Relaxed point defects in MgGeP2 (I-42d)

Each is one defect in a periodic cell, named by the atoms that it adds and removes. Nearby atoms may have rearranged, and its site needn't be the most stable one. Unless it was free, the lattice is the bulk crystal's, which may come from another functional.

Co in place of one Ge atom (CoGe11Mg12P24, charge -1, atomic moments summing to 1.7 μB), loosely relaxed in r2SCAN:
48
Lattice="2.8827 -8.648 -5.3072 2.8827 8.648 -5.3072 8.648 -2.8827 5.3072" pbc="T T T"
Mg 5.756 -2.852 -7.956
Ge 8.583 -0.006 -7.933
Mg 5.746 2.884 -7.943
P 4.328 -4.483 -6.632
P 7.084 -1.195 -6.586
P 4.429 1.179 -6.641
Ge 5.77 -5.772 -5.318
Mg 2.911 -2.865 -5.272
Mg 8.572 -2.838 -5.302
Co 5.732 -0.002 -5.284
Mg 2.95 2.843 -5.343
Ge 5.75 5.754 -5.3
Mg 8.627 2.84 -5.227
P 4.483 -7.19 -3.985
P 7.023 -4.338 -3.955
P 12.786 -4.322 -4
P 4.615 -1.486 -4.04
P 10.24 -1.43 -3.998
P 6.957 1.408 -4.02
P 4.49 4.321 -3.956
Mg 8.659 -5.774 -2.655
Ge 11.553 -2.844 -2.662
Mg 2.971 -0.036 -2.731
Mg 8.592 0.027 -2.696
Ge 5.811 2.87 -2.656
Mg 8.637 5.765 -2.659
Ge 5.729 -2.908 -2.616
Ge 11.534 2.881 -2.642
P 10.091 -9.922 -1.34
P 7.189 -7.368 -1.328
P 4.322 -4.196 -1.265
P 10.115 -4.158 -1.341
P 1.469 -1.593 -1.348
P 7.206 -1.623 -1.319
P 4.334 1.611 -1.335
P 10.094 1.585 -1.331
P 7.185 4.191 -1.298
Ge 8.636 -8.646 -0.015
Ge 8.667 -2.886 -0.019
Mg 0.006 -0.001 -0.007
Mg 5.757 -0.006 0.007
Ge 8.648 2.887 -0.025
P 9.909 -7.197 1.318
P 7.398 -4.319 1.329
P 4.12 -1.435 1.346
P 9.946 -1.45 1.315
P 7.4 1.431 1.32
Ge 8.676 -0.009 2.651

Co in place of one Ge atom (CoGe11Mg12P24, charge +1), relaxed in r2SCAN:
48
Lattice="2.8827 -8.648 -5.3072 2.8827 8.648 -5.3072 8.648 -2.8827 5.3072" pbc="T T T"
Mg 5.748 -2.869 -7.919
Ge 8.621 0.02 -7.94
Mg 5.784 2.872 -7.917
P 4.321 -4.482 -6.595
P 4.43 1.13 -6.568
P 7.122 -1.158 -6.533
Ge 5.754 -5.762 -5.285
Mg 2.887 -2.862 -5.264
Mg 8.647 -2.904 -5.322
Co 5.753 -0.021 -5.323
Mg 8.635 2.863 -5.302
P 4.648 -1.342 -4.057
P 6.86 1.333 -4.099
P 4.472 -7.21 -3.974
P 7.048 -4.323 -3.967
P 12.821 -4.349 -4.018
P 10.283 -1.464 -3.995
P 4.469 4.332 -3.99
Ge 11.564 -2.927 -2.658
Mg 2.899 0.01 -2.693
Mg 8.625 -0.023 -2.728
Ge 5.711 2.857 -2.663
Mg 8.656 -5.766 -2.621
Ge 5.81 -2.863 -2.637
P 1.455 -1.615 -1.364
P 10.058 1.598 -1.383
P 7.198 4.116 -1.372
P 10.101 -9.913 -1.345
P 7.2 -7.387 -1.302
P 4.324 -4.119 -1.32
P 10.104 -4.14 -1.303
P 7.215 -1.584 -1.305
P 4.304 1.599 -1.304
Ge 8.669 -8.661 -0.002
Ge 2.871 -2.864 0.007
Ge 8.662 -2.862 0.01
Mg 5.747 0 0.039
Mg 11.541 0 -0.047
Ge 8.635 2.858 -0.008
P 7.381 -4.324 1.307
P 9.942 -1.419 1.32
P 7.372 1.444 1.341
P 9.931 -7.23 1.358
P 4.123 -1.445 1.371
Ge 8.642 -5.773 2.637
Mg 5.771 -2.888 2.648
Ge 8.663 0.019 2.658
Mg 8.655 -2.885 5.275

Co in place of one Ge atom (CoGe11Mg12P24, charge +3, atomic moments summing to 1.2 μB), relaxed in r2SCAN:
48
Lattice="2.8827 -8.648 -5.3072 2.8827 8.648 -5.3072 8.648 -2.8827 5.3072" pbc="T T T"
Mg 5.754 -2.885 -7.909
Ge 8.623 0.052 -7.923
Mg 5.786 2.881 -7.901
P 4.318 -4.483 -6.586
P 4.416 1.117 -6.572
P 7.119 -1.127 -6.509
Ge 5.748 -5.774 -5.287
Mg 8.654 -2.932 -5.326
Co 5.737 -0.022 -5.322
Mg 8.659 2.879 -5.284
Ge 5.759 5.785 -5.282
P 4.682 -1.364 -4.07
P 6.836 1.344 -4.126
P 4.454 -7.213 -3.978
P 12.819 -4.355 -4.011
P 7.038 -4.332 -3.976
P 10.278 -1.472 -4.02
P 4.467 4.327 -3.989
Ge 11.547 -2.929 -2.673
Mg 2.883 -0.001 -2.715
Mg 8.633 -0.04 -2.749
Ge 5.699 2.847 -2.654
Mg 8.657 5.752 -2.653
Mg 8.667 -5.754 -2.621
Ge 5.821 -2.888 -2.612
P 10.096 -9.895 -1.352
P 1.464 -1.626 -1.367
P 10.05 1.598 -1.412
P 7.191 4.102 -1.377
P 7.208 -7.371 -1.289
P 4.328 -4.119 -1.295
P 10.105 -4.126 -1.296
P 7.212 -1.574 -1.314
P 4.296 1.582 -1.304
Mg 11.538 0.02 -0.066
Ge 8.665 -8.655 0.004
Mg 11.503 -5.754 0.039
Ge 8.667 -2.842 0.007
Ge 8.652 2.845 -0.022
Mg 5.762 -0.01 0.054
P 7.404 -4.305 1.318
P 9.95 -1.394 1.306
P 7.375 1.455 1.342
P 9.933 -7.237 1.364
P 4.108 -1.425 1.392
Ge 8.651 -5.776 2.635
Ge 8.676 0.026 2.656
Mg 8.659 -2.9 5.259

Co in place of one Ge atom (CoGe11Mg12P24, charge -3, atomic moments summing to 1.8 μB), loosely relaxed in r2SCAN:
48
Lattice="2.8827 -8.648 -5.3072 2.8827 8.648 -5.3072 8.648 -2.8827 5.3072" pbc="T T T"
Mg 5.772 -0.008 -10.553
Mg 5.817 -2.792 -7.921
Ge 8.638 -0.107 -7.925
Mg 5.717 2.771 -7.875
P 4.331 -4.469 -6.65
P 7.122 -1.157 -6.586
P 4.367 1.171 -6.538
Mg 8.537 -2.799 -5.369
Mg 2.952 2.847 -5.365
Ge 5.753 -5.789 -5.324
Mg 2.885 -2.879 -5.265
Ge 11.499 0.007 -5.311
Ge 5.778 5.732 -5.32
Co 5.771 0.017 -5.198
Mg 8.657 2.839 -5.241
P 4.529 -1.487 -4.055
P 4.525 -7.222 -3.951
P 7.006 -4.33 -3.991
P 10.204 -1.429 -4.02
P 7.012 1.474 -4.011
P 4.495 4.337 -3.959
P 12.763 -4.302 -3.94
Mg 8.64 -5.765 -2.691
Ge 5.667 -2.904 -2.673
Mg 2.957 -0.058 -2.746
Mg 8.589 0.049 -2.724
Ge 5.843 2.892 -2.668
Mg 8.641 5.76 -2.656
Ge 11.529 -2.773 -2.603
Ge 11.548 2.872 -2.635
P 7.219 -7.366 -1.354
P 7.206 -1.643 -1.372
P 4.325 1.625 -1.368
P 10.093 -9.93 -1.312
P 4.323 -4.238 -1.29
P 10.082 -4.176 -1.348
P 1.455 -1.589 -1.318
P 10.09 1.597 -1.319
P 7.187 4.214 -1.267
Mg 5.777 -0.003 -0.074
Ge 8.656 -2.889 -0.035
Ge 8.66 2.912 -0.009
P 9.922 -7.235 1.345
P 7.405 -4.319 1.337
P 4.199 -1.452 1.264
P 9.931 -1.439 1.308
P 7.392 1.425 1.303
Ge 8.667 -0.013 2.657

Co in place of one Ge atom (CoGe11Mg12P24, charge -2, atomic moments summing to 2.4 μB), loosely relaxed in r2SCAN:
48
Lattice="2.8827 -8.648 -5.3072 2.8827 8.648 -5.3072 8.648 -2.8827 5.3072" pbc="T T T"
Mg 5.768 -0.004 -10.577
Mg 5.81 -2.821 -7.922
Ge 8.652 -0.069 -7.946
Mg 5.722 2.815 -7.899
P 4.326 -4.473 -6.634
P 7.196 -1.21 -6.603
P 4.318 1.222 -6.574
Ge 5.757 -5.781 -5.314
Mg 2.903 -2.857 -5.258
Mg 8.581 -2.849 -5.343
Co 5.758 -0.003 -5.305
Ge 11.511 0 -5.312
Mg 2.914 2.865 -5.332
Ge 5.767 5.739 -5.316
Mg 8.629 2.827 -5.241
P 4.512 -7.218 -3.955
P 7.013 -4.334 -3.973
P 4.552 -1.454 -4.022
P 10.219 -1.438 -4.012
P 6.971 1.428 -4.011
P 4.496 4.329 -3.962
P 12.777 -4.309 -3.95
Mg 8.649 -5.765 -2.672
Ge 5.699 -2.895 -2.658
Mg 2.941 -0.046 -2.717
Mg 8.594 0.04 -2.715
Ge 5.821 2.877 -2.664
Ge 11.527 -2.804 -2.631
Ge 11.543 2.869 -2.633
P 7.21 -1.629 -1.356
P 4.322 1.622 -1.351
P 10.09 -9.929 -1.32
P 7.214 -7.37 -1.343
P 4.325 -4.214 -1.292
P 10.094 -4.162 -1.341
P 1.449 -1.594 -1.318
P 10.084 1.595 -1.321
P 7.199 4.197 -1.295
Mg 5.78 0.005 -0.054
Ge 8.652 -2.886 -0.025
Ge 8.658 2.907 -0.013
P 9.92 -7.218 1.333
P 7.402 -4.335 1.329
P 4.184 -1.442 1.275
P 9.92 -1.446 1.327
P 7.396 1.436 1.311
Mg 5.764 -2.887 2.637
Ge 8.661 -0.006 2.662

Co in place of one Ge atom (CoGe11Mg12P24, atomic moments summing to 0.8 μB), loosely relaxed in r2SCAN:
48
Lattice="2.8827 -8.648 -5.3072 2.8827 8.648 -5.3072 8.648 -2.8827 5.3072" pbc="T T T"
Mg 5.755 -2.871 -7.918
Ge 8.596 0.001 -7.907
Mg 5.786 2.84 -7.882
P 4.32 -4.514 -6.626
P 7.073 -1.175 -6.526
P 4.452 1.102 -6.541
Mg 2.92 2.875 -5.368
Ge 5.765 -5.79 -5.313
Mg 8.613 -2.869 -5.298
Ge 11.544 -0.025 -5.297
Mg 8.672 2.884 -5.277
Co 5.768 -0.007 -5.241
P 4.59 -1.458 -4.138
P 6.93 1.433 -4.109
P 4.48 -7.214 -3.97
P 7.046 -4.356 -3.978
P 12.819 -4.352 -4.005
P 10.282 -1.467 -3.966
P 4.475 4.346 -3.992
Mg 2.953 -0.012 -2.766
Ge 5.77 -2.888 -2.686
Mg 8.608 0.014 -2.749
Ge 5.77 2.894 -2.683
Mg 8.65 5.763 -2.651
Mg 8.654 -5.793 -2.645
Ge 11.574 -2.927 -2.629
P 1.484 -1.601 -1.376
P 7.203 -1.604 -1.354
P 4.33 1.607 -1.356
P 10.069 1.611 -1.376
P 10.106 -9.926 -1.335
P 7.209 -7.394 -1.299
P 10.09 -4.171 -1.319
P 4.334 -4.135 -1.305
P 7.19 4.164 -1.328
Mg 11.509 -5.808 0.027
Ge 2.884 -2.862 0.007
Ge 8.656 -2.868 -0.023
Mg 0.02 -0.016 -0.019
Mg 5.746 -0.01 0.001
Ge 8.636 2.872 -0.011
P 7.396 -4.306 1.318
P 9.948 -1.432 1.287
P 7.376 1.424 1.318
P 9.931 -7.257 1.378
P 4.128 -1.432 1.374
Ge 8.658 -5.763 2.639
Ge 8.664 -0.011 2.634

Co in place of one Ge atom (CoGe11Mg12P24, charge +2, atomic moments summing to 0.6 μB), relaxed in r2SCAN:
48
Lattice="2.8827 -8.648 -5.3072 2.8827 8.648 -5.3072 8.648 -2.8827 5.3072" pbc="T T T"
Mg 5.745 -2.893 -7.911
Mg 5.78 2.876 -7.905
P 4.314 -4.488 -6.59
P 4.41 1.119 -6.562
P 7.124 -1.128 -6.52
Ge 5.743 -5.771 -5.278
Mg 8.659 -2.937 -5.327
Co 5.744 -0.026 -5.323
P 4.668 -1.352 -4.065
P 6.84 1.347 -4.123
P 4.458 -7.216 -3.967
P 7.043 -4.329 -3.976
P 12.836 -4.343 -4.017
P 10.281 -1.468 -4.013
P 4.477 4.337 -3.992
Ge 11.559 -2.933 -2.671
Mg 2.888 0.012 -2.708
Mg 8.635 -0.032 -2.741
Ge 5.753 -8.612 -2.635
Mg 8.658 -5.764 -2.618
Ge 5.814 -2.885 -2.626
Ge 5.704 2.856 -2.649
P 1.466 -1.616 -1.372
P 10.049 1.608 -1.397
P 7.213 4.107 -1.375
P 10.104 -9.915 -1.345
P 7.202 -7.382 -1.288
P 4.32 -4.121 -1.307
P 10.104 -4.131 -1.302
P 7.207 -1.575 -1.318
P 4.299 1.592 -1.301
Mg 11.538 0.019 -0.055
Ge 8.675 -8.667 -0.007
Mg 5.78 -5.766 0.012
Mg 11.502 -5.762 0.04
Ge 2.876 -2.852 0.015
Ge 8.664 -2.849 0.005
Ge 8.641 2.851 0.004
Mg 5.747 -0.004 0.051
P 7.39 -4.307 1.308
P 9.942 -1.404 1.307
P 7.371 1.447 1.346
P 9.92 -7.239 1.37
P 4.125 -1.443 1.383
Ge 8.644 -5.763 2.636
Mg 5.777 -2.887 2.652
Ge 8.659 0.017 2.659
Mg 8.664 -2.889 5.26

Si in place of one P atom (Ge12Mg12P23Si, charge +1), relaxed in r2SCAN:
48
Lattice="2.8827 -8.648 -5.3072 2.8827 8.648 -5.3072 8.648 -2.8827 5.3072" pbc="T T T"
Mg 5.77 -2.918 -7.918
Mg 5.674 2.965 -7.849
Ge 8.545 0.048 -7.544
P 4.346 -4.543 -6.564
P 4.373 1.222 -6.635
P 7.175 -1.389 -6.424
Ge 5.878 -5.834 -5.326
Mg 2.908 -2.885 -5.289
Ge 11.559 -0.049 -5.252
Mg 8.686 -2.977 -5.184
Ge 5.749 -0.02 -5.221
Si 4.959 -7.882 -4.361
P 7.071 1.454 -4.001
P 4.486 4.355 -4.021
P 7.029 -4.38 -3.897
P 12.805 -4.368 -3.949
P 10.283 -1.468 -3.931
P 4.464 -1.44 -3.921
Mg 8.639 -0.006 -2.652
Ge 11.464 2.869 -2.723
Ge 5.831 2.952 -2.736
Mg 8.669 -5.781 -2.599
Ge 5.771 -2.873 -2.642
Ge 11.551 -2.916 -2.638
Mg 2.885 0.057 -2.645
P 1.362 -1.604 -1.462
P 10.05 -9.888 -1.41
P 4.432 1.679 -1.429
P 7.238 4.25 -1.402
P 10.11 -4.15 -1.295
P 4.331 -4.113 -1.298
P 7.2 -1.609 -1.297
P 10.072 1.623 -1.346
P 7.27 -7.38 -1.202
Ge 2.751 -2.841 -0.099
Mg 11.546 0.006 -0.05
Mg 11.362 5.662 -0.13
Mg 5.776 -5.734 0.011
Ge 8.673 -2.864 0.003
Mg 5.809 0.089 -0.047
Ge 8.646 2.924 -0.041
P 3.738 -1.01 1.099
P 9.92 -7.197 1.319
P 7.345 -4.262 1.302
P 9.941 -1.405 1.311
P 7.384 1.488 1.317
Mg 5.67 -2.713 2.497
Ge 8.681 0.039 2.634

Si in place of one P atom (Ge12Mg12P23Si, charge +3), loosely relaxed in r2SCAN:
48
Lattice="2.8827 -8.648 -5.3072 2.8827 8.648 -5.3072 8.648 -2.8827 5.3072" pbc="T T T"
Mg 5.784 -2.992 -7.873
Mg 5.437 3.166 -7.754
Ge 8.417 -0.059 -7.671
P 4.37 1.221 -6.654
P 4.317 -4.6 -6.569
P 7.132 -1.438 -6.409
Ge 5.882 -5.895 -5.45
Mg 13.983 -3.031 -5.306
Ge 11.439 0.003 -5.285
Mg 2.943 2.866 -5.315
Ge 5.757 -0.009 -5.236
Mg 8.63 -3.019 -5.134
P 4.447 -1.451 -3.984
P 7.122 1.452 -4.029
P 4.542 4.376 -4.014
P 6.943 -4.489 -3.921
P 10.263 -1.47 -3.946
P 12.73 -4.463 -3.813
Ge 11.119 2.834 -2.905
Ge 5.916 2.967 -2.77
Ge 5.742 -2.89 -2.721
Mg 8.67 0.002 -2.662
Mg 2.959 0.125 -2.743
Mg 8.632 -5.826 -2.635
Ge 11.504 -2.901 -2.611
P 4.502 1.688 -1.505
P 7.2 -1.636 -1.406
P 10.111 -9.811 -1.255
P 7.14 -7.396 -1.326
P 10.049 -4.164 -1.33
P 4.274 -4.045 -1.347
P 10.106 1.675 -1.263
P 7.235 4.235 -1.332
P 1.671 -1.095 -0.913
Mg 11.537 -5.754 -0.052
Mg 5.719 -5.711 -0.085
Ge 8.649 -2.846 -0.058
Mg 5.857 0.045 -0.132
Ge 8.577 2.902 0.028
Ge 2.938 -2.787 0.084
Si 2.56 0.39 0.599
P 9.789 -7.073 1.271
P 7.23 -4.132 1.293
P 9.911 -1.419 1.28
P 7.343 1.419 1.322
P 4.13 -1.217 1.373
Ge 8.668 0.008 2.62
Mg 5.748 -2.702 2.76

Si in place of one P atom (Ge12Mg12P23Si, charge +2, atomic moments summing to 0.5 μB), relaxed in r2SCAN:
48
Lattice="2.8827 -8.648 -5.3072 2.8827 8.648 -5.3072 8.648 -2.8827 5.3072" pbc="T T T"
Mg 5.783 -2.905 -7.926
Mg 5.624 3.014 -7.8
Ge 8.549 0.005 -7.523
P 4.304 -4.531 -6.619
P 4.372 1.216 -6.632
P 7.164 -1.408 -6.395
Ge 5.846 -5.786 -5.435
Mg 8.659 2.911 -5.268
Ge 5.742 -0.016 -5.211
Ge 11.549 -0.02 -5.231
Mg 8.688 -2.991 -5.149
Si 5.096 -7.953 -4.398
P 7.075 1.441 -3.981
P 4.496 4.354 -4.012
P 6.966 -4.436 -3.907
P 12.803 -4.364 -3.93
P 10.286 -1.459 -3.926
P 4.451 -1.449 -3.941
Ge 5.754 -2.871 -2.661
Mg 2.878 0.057 -2.691
Ge 5.846 2.958 -2.734
Mg 8.662 -5.8 -2.617
Ge 11.54 -2.908 -2.632
Mg 8.661 0.001 -2.634
P 4.414 1.67 -1.461
P 10.059 -9.86 -1.379
P 1.413 -1.582 -1.418
P 7.236 4.244 -1.376
P 10.083 -4.151 -1.321
P 4.341 -4.113 -1.289
P 7.199 -1.62 -1.328
P 10.094 1.639 -1.333
P 7.256 -7.372 -1.201
Ge 2.791 -2.856 -0.07
Mg 5.82 0.083 -0.086
Mg 11.328 5.658 -0.139
Mg 11.534 -5.75 -0.01
Ge 8.655 -2.87 -0.012
Mg 11.553 0.004 -0.046
Ge 8.657 2.923 -0.035
P 3.801 -1.043 1.138
P 9.917 -7.158 1.328
P 7.341 -4.247 1.321
P 9.925 -1.408 1.286
P 7.373 1.488 1.292
Ge 8.588 -5.737 2.615
Mg 5.695 -2.728 2.556
Ge 8.655 0.026 2.593

Si in place of one P atom (Ge24Mg24P47Si, charge -1), relaxed in r2SCAN:
96
Lattice="-8.648 -8.648 -5.3072 -8.648 8.648 5.3072 -5.7653 5.7653 -10.6145" pbc="T T T"
Si -12.878 -1.44 -14.598
Mg -14.464 0.025 -13.231
P -18.743 1.618 -11.952
P -12.955 -4.17 -11.916
P -12.984 1.636 -11.94
Mg -11.54 -0.028 -10.671
Mg -17.306 0.017 -10.605
Ge -20.167 2.898 -10.612
Ge -14.409 2.911 -10.618
Ge -8.666 2.872 -10.617
Mg -11.531 5.769 -10.609
P -9.903 -4.316 -9.295
P -13.146 -1.444 -9.297
P -9.944 1.419 -9.309
P -15.67 1.451 -9.294
P -18.892 4.297 -9.265
P -13.153 4.345 -9.276
P -7.398 4.31 -9.295
P -15.697 7.213 -9.292
P -9.912 7.213 -9.293
Mg -11.528 -2.886 -7.974
Ge -14.405 0.005 -7.969
Ge -8.655 0.004 -7.967
Mg -17.278 2.884 -7.953
Mg -11.535 2.882 -7.976
Mg -5.751 2.908 -7.961
Ge -20.203 5.777 -7.984
Ge -14.418 5.787 -7.954
Ge -8.644 5.77 -7.963
Mg -17.333 8.652 -7.97
Mg -11.528 8.651 -7.97
P -10.12 -7.019 -6.677
P -7.205 1.28 -6.657
P -15.853 -1.26 -6.641
P -10.085 -1.279 -6.633
P -12.97 1.276 -6.637
P -15.837 4.505 -6.619
P -10.096 4.499 -6.648
P -18.724 7.004 -6.642
P -7.237 7.027 -6.599
P -12.972 7.053 -6.63
P -15.866 10.254 -6.643
Ge -11.532 -5.758 -5.319
Mg -14.416 -2.869 -5.301
Mg -8.635 -2.908 -5.319
Ge -17.291 0.008 -5.306
Ge -11.529 0 -5.314
Ge -5.782 -0.001 -5.317
Mg -14.406 2.885 -5.295
Mg -8.641 2.889 -5.325
Mg -2.882 2.882 -5.286
Ge -17.284 5.784 -5.303
Ge -11.526 5.776 -5.313
Ge -5.76 5.751 -5.317
Mg -14.417 8.666 -5.305
P -10.283 -4.305 -3.982
P -12.818 -1.409 -3.968
P -7.042 -1.446 -3.988
P -16.027 1.447 -3.974
P -10.245 1.443 -4.006
P -4.51 1.427 -3.982
P -12.783 4.332 -3.988
P -7.036 4.321 -3.981
P -16.015 7.222 -3.974
P -10.266 7.219 -3.974
P -12.797 10.102 -3.986
Ge -11.544 -2.864 -2.658
Ge -5.757 -2.886 -2.666
Mg -8.651 -0.004 -2.665
Mg -2.894 -0.013 -2.667
Ge -11.512 2.88 -2.668
Ge -5.769 2.88 -2.655
Mg -14.406 5.772 -2.664
Mg -8.64 5.774 -2.662
Ge -11.539 8.662 -2.651
Mg -14.418 0.035 -2.605
Ge -17.287 2.904 -2.648
P -15.832 4.169 -1.355
P -10.102 -1.593 -1.328
P -4.334 -1.61 -1.323
P -7.209 1.604 -1.333
P -12.954 1.657 -1.332
P -10.075 4.156 -1.344
P -4.336 4.163 -1.33
P -12.969 7.384 -1.325
P -10.087 9.926 -1.324
Mg -11.567 0.008 0.003
Mg -0.05 -0.018 -0.045
Ge -14.436 2.874 0.02
Ge -8.652 2.876 -0.011
Mg -11.515 5.774 -0.007
P -7.381 4.312 1.311
P -13.132 4.359 1.296
P -9.902 7.206 1.326
Ge -8.64 5.749 2.649
P -7.215 7.022 3.969

Si in place of one P atom (Ge24Mg24P47Si, atomic moments summing to 0.4 μB), relaxed in r2SCAN:
96
Lattice="-8.648 -8.648 -5.3072 -8.648 8.648 5.3072 -5.7653 5.7653 -10.6145" pbc="T T T"
Si -12.787 -1.447 -14.599
Mg -14.564 0.02 -13.254
P -18.751 1.622 -11.952
P -12.974 1.575 -11.981
P -12.951 -4.181 -11.913
Mg -11.533 -0.028 -10.627
Ge -20.172 2.893 -10.601
Ge -14.417 2.862 -10.64
Ge -8.671 2.861 -10.617
Mg -11.539 5.761 -10.612
P -9.904 -4.32 -9.289
P -13.148 -1.453 -9.291
P -15.679 1.427 -9.302
P -9.939 1.423 -9.294
P -18.876 4.294 -9.274
P -13.155 4.309 -9.304
P -7.414 4.285 -9.264
P -15.687 7.207 -9.294
P -9.922 7.206 -9.294
Mg -11.529 -2.888 -7.967
Ge -14.412 -0.005 -7.966
Ge -8.655 -0.003 -7.964
Mg -17.273 2.866 -7.955
Mg -11.542 2.876 -7.969
Mg -5.749 2.882 -7.952
Ge -14.419 5.761 -7.971
Ge -8.667 5.758 -7.959
Mg -17.302 8.645 -7.965
Mg -11.537 8.649 -7.969
Ge -20.144 5.736 -7.935
P -10.122 -7.013 -6.675
P -15.86 -1.263 -6.638
P -10.091 -1.276 -6.635
P -12.978 1.269 -6.64
P -7.208 1.269 -6.65
P -15.846 4.493 -6.63
P -10.106 4.49 -6.641
P -18.714 7.02 -6.624
P -12.975 7.031 -6.649
P -7.239 7.009 -6.607
P -15.856 10.265 -6.638
Mg -8.638 -2.89 -5.322
Ge -17.297 0.008 -5.309
Ge -11.532 0.002 -5.316
Ge -5.778 -0.005 -5.315
Mg -14.408 2.882 -5.304
Mg -8.646 2.881 -5.325
Mg -2.879 2.866 -5.275
Ge -5.758 5.744 -5.308
Ge -17.278 5.77 -5.297
Ge -11.538 5.766 -5.315
Mg -14.411 8.652 -5.32
Mg -8.673 8.652 -5.301
P -10.3 -4.296 -4.011
P -12.818 -1.423 -3.986
P -7.04 -1.446 -3.983
P -16.027 1.444 -3.982
P -10.25 1.438 -3.999
P -4.516 1.426 -3.976
P -12.794 4.327 -3.986
P -7.043 4.319 -3.986
P -16.018 7.222 -3.983
P -10.274 7.205 -3.979
P -12.8 10.09 -3.987
Ge -11.553 -2.864 -2.662
Ge -5.761 -2.892 -2.675
Mg -8.648 0.002 -2.655
Mg -2.907 -0.015 -2.664
Ge -17.281 2.898 -2.657
Ge -11.512 2.884 -2.674
Ge -5.779 2.879 -2.657
Mg -14.405 5.779 -2.669
Mg -8.646 5.77 -2.66
Ge -11.535 8.654 -2.652
Mg -14.413 0.022 -2.643
P -15.837 4.173 -1.352
P -10.093 -1.617 -1.338
P -4.341 -1.625 -1.322
P -12.945 1.631 -1.348
P -7.21 1.615 -1.319
P -10.083 4.158 -1.339
P -4.344 4.157 -1.338
P -12.971 7.382 -1.326
P -10.093 9.923 -1.327
Mg -11.538 0.001 -0.004
Mg -0.152 -0.021 -0.017
Ge -14.38 2.907 -0.028
Ge -8.653 2.89 0
Ge -2.904 2.888 -0.017
Mg -11.511 5.78 -0.009
Mg -5.775 5.772 -0.003
P -13.116 4.348 1.31
P -7.386 4.335 1.334
P -9.91 7.218 1.331
Ge -8.646 5.786 2.669
P -7.211 7.071 4.015

Ga in place of one Ge atom (GaGe11Mg12P24, charge +1), relaxed in r2SCAN:
48
Lattice="2.8827 -8.648 -5.3072 2.8827 8.648 -5.3072 8.648 -2.8827 5.3072" pbc="T T T"
Mg 5.767 -2.963 -8.176
P 7.222 -1.384 -6.875
P 4.205 1.296 -6.833
P 4.372 -4.397 -6.594
Ga 5.706 -0.066 -5.815
Mg 8.617 -2.947 -5.489
Ge 5.786 5.746 -5.29
Ge 5.741 -5.671 -5.203
P 12.753 -4.347 -4.078
P 10.192 -1.484 -4.148
P 4.522 4.182 -4.106
P 4.481 -7.18 -3.971
P 7.081 -4.245 -3.933
P 4.942 -0.921 -3.661
P 6.461 0.761 -3.716
Ge 11.455 -2.893 -2.795
Ge 5.774 -8.673 -2.736
Mg 2.852 -5.735 -2.696
Mg 8.669 -0.113 -2.704
Mg 8.646 -5.749 -2.598
Ge 5.629 2.753 -2.632
Ge 11.518 2.852 -2.625
Mg 8.654 5.784 -2.618
Ge 5.925 -2.795 -2.533
Mg 2.855 0.055 -2.466
P 7.188 4.035 -1.467
P 4.33 -4.092 -1.386
P 10.036 1.557 -1.385
P 10.104 -9.872 -1.317
P 7.154 -7.402 -1.326
P 10.119 -4.115 -1.3
P 1.427 -1.654 -1.282
P 7.33 -1.592 -1.162
P 4.268 1.655 -1.142
Mg 5.927 -5.594 -0.14
Mg 11.482 -0.071 -0.086
Ge 8.604 2.841 -0.059
Mg 11.52 -11.509 0.007
Ge 8.644 -8.628 -0.017
Mg 11.528 -5.702 -0.011
Ge 8.745 -2.873 0.12
Mg 5.806 0.02 0.055
P 9.912 -7.157 1.305
P 4.2 -1.458 1.302
P 7.411 -4.293 1.398
P 9.984 -1.405 1.442
P 7.381 1.47 1.374
Ge 8.673 0.065 2.71
